Relaxed point defects in Y2Sc3Pd4Si6 (Immm)

Each is one defect in a periodic cell, named by the atoms that it adds and removes. Nearby atoms may have rearranged, and its site needn't be the most stable one. Unless it was free, the lattice is the bulk crystal's, which may come from another functional.

One interstitial H atom (HPd12Sc9Si18Y6), relaxed in r2SCAN with the lattice free:
46
Lattice="0 -9.4904 0.0042 6.1196 -4.7422 -6.8211 6.1196 4.7422 6.8211" pbc="T T T"
Sc 6.113 -4.784 -6.809
Si 6.139 -9.512 -5.655
Pd 6.122 -11.732 -4.577
Pd 6.134 -7.29 -4.572
Y 4.104 -9.51 -3.718
Y 8.172 -9.511 -3.714
Y 6.117 -4.765 -3.086
Pd 4.091 -6.998 -2.217
Pd 8.172 -6.992 -2.212
Pd 8.172 -2.558 -2.248
Pd 4.097 -2.544 -2.209
Si 2.053 -10.746 -2.041
Si 6.139 -10.707 -1.919
Si 10.206 -10.707 -1.919
Si 2.053 -8.335 -1.941
Si 6.133 -8.324 -1.929
Si 10.212 -8.324 -1.929
Si 8.172 -4.769 -1.153
Si 4.086 -4.774 -1.145
Sc 2.053 -6.396 0.011
Sc 6.129 -6.381 0.008
Sc 10.216 -6.381 0.008
Sc 6.134 -3.16 0.009
Sc 10.21 -3.16 0.009
Sc 2.053 -3.139 0.008
Sc 4.113 -0.042 0.012
Sc 8.172 -0.039 0.009
H 2.053 -1.052 0.256
Si 4.086 -4.77 1.166
Si 8.172 -4.772 1.166
Si 6.137 -1.22 1.939
Si 10.207 -1.22 1.939
Si 6.136 1.165 1.939
Si 10.209 1.165 1.939
Si 2.053 -1.243 2.027
Si 2.053 1.196 1.996
Pd 4.103 -6.99 2.244
Pd 8.172 -6.991 2.243
Pd 4.091 -2.548 2.249
Pd 8.172 -2.554 2.251
Y 6.121 -4.768 3.103
Y 4.108 -0.022 3.735
Y 8.172 -0.026 3.734
Pd 6.134 -2.256 4.604
Pd 6.128 2.199 4.612
Si 6.139 -0.031 5.676
